Relaxed point defects in Y5PdSe4 (C2/m)

Each is one defect in a periodic cell, named by the atoms that it adds and removes. Nearby atoms may have rearranged, and its site needn't be the most stable one. Unless it was free, the lattice is the bulk crystal's, which may come from another functional.

One Pd vacancy (Pd4Se20Y25), relaxed in r2SCAN:
49
Lattice="-5.0634 0 8.7639 -6.8786 10.0438 -0.0058 -10.1268 -20.0876 17.5277" pbc="T T T"
Y 0 0 0
Se -1.898 2 0.826
Se -5.706 6.03 2.624
Y -7.656 8.019 3.542
Pd -2.532 -4.007 4.382
Y -4.286 -2.025 5.216
Se -6.209 0 6.12
Y -8.191 6.023 6.919
Y -8.173 1.999 6.958
Se -10.037 0 7.956
Se -10.046 4.016 7.966
Y -5.063 -8.054 8.764
Y -5.063 -3.993 8.764
Se -6.959 -6.027 9.556
Se -6.961 -2 9.59
Y -8.832 -8.045 10.564
Y -8.814 -4.021 10.603
Y -8.811 0 10.554
Se -10.77 -6.03 11.388
Se -10.744 -1.993 11.394
Se -10.744 1.993 11.394
Y -12.711 -4.006 12.301
Y -12.731 0 12.31
Y -12.711 4.006 12.301
Pd -7.595 -12.057 13.146
Pd -7.595 -8.031 13.146
Y -9.358 -14.05 13.985
Y -9.338 -10.044 13.976
Y -9.358 -6.038 13.985
Se -11.324 -12.037 14.892
Se -11.324 -8.051 14.892
Se -11.299 -4.014 14.898
Y -13.258 -10.044 15.731
Y -13.255 -6.023 15.683
Y -13.236 -1.999 15.722
Se -15.108 -8.044 16.696
Se -15.109 -4.016 16.73
Y -10.127 -16.094 17.528
Y -10.127 -12.033 17.528
Se -12.023 -14.06 18.32
Se -12.032 -10.044 18.33
Y -13.896 -12.043 19.328
Y -13.878 -16.066 19.366
Se -15.86 -10.044 20.166
Y -17.782 -8.019 21.07
Pd -12.659 -16.08 21.91
Y -14.413 -18.063 22.744
Se -16.362 -16.074 23.662
Se -20.171 -12.044 25.46

One Se vacancy (Pd5Se19Y25), relaxed in r2SCAN:
49
Lattice="-5.0634 0 8.7639 -6.8786 10.0438 -0.0058 -10.1268 -20.0876 17.5277" pbc="T T T"
Se -1.896 2.01 0.8
Se -5.694 6.007 2.626
Y -7.6 8.066 3.528
Pd -9.385 6.056 4.367
Y -4.267 -1.996 5.207
Se -6.226 0 6.179
Y -8.202 2.008 6.94
Y -8.189 6.033 6.961
Se -10.056 0 7.958
Se -10.054 4.021 7.954
Y -5.076 -8.038 8.766
Y -5.078 -4.017 8.787
Se -6.981 -6.047 9.579
Se -6.959 -2.01 9.564
Y -8.847 -8.071 10.589
Y -8.812 -4.018 10.571
Y -8.798 0 10.577
Se -10.758 -6.007 11.39
Se -10.76 -2.007 11.387
Se -10.76 2.007 11.387
Y -12.734 -4.003 12.328
Y -12.708 0 12.317
Y -12.734 4.003 12.328
Pd -7.627 -12.019 13.144
Pd -7.627 -8.069 13.144
Y -9.345 -14.073 13.965
Y -9.397 -10.044 13.97
Y -9.345 -6.015 13.965
Se -11.31 -12.065 14.91
Se -11.31 -8.023 14.91
Se -11.306 -4.01 14.91
Y -13.249 -10.044 15.719
Y -13.252 -6.033 15.725
Y -13.265 -2.008 15.704
Se -15.119 -8.028 16.713
Se -15.118 -4.021 16.718
Y -10.14 -12.049 17.53
Y -10.142 -16.071 17.55
Y -16.991 -10.044 17.578
Se -12.045 -14.04 18.343
Se -12.025 -10.044 18.335
Y -13.876 -16.07 19.334
Y -13.91 -12.016 19.353
Y -17.727 -8.066 21.056
Pd -19.497 -10.044 21.893
Pd -19.512 -6.056 21.895
Y -14.394 -18.091 22.735
Se -16.369 -16.078 23.674
Se -20.182 -12.059 25.477
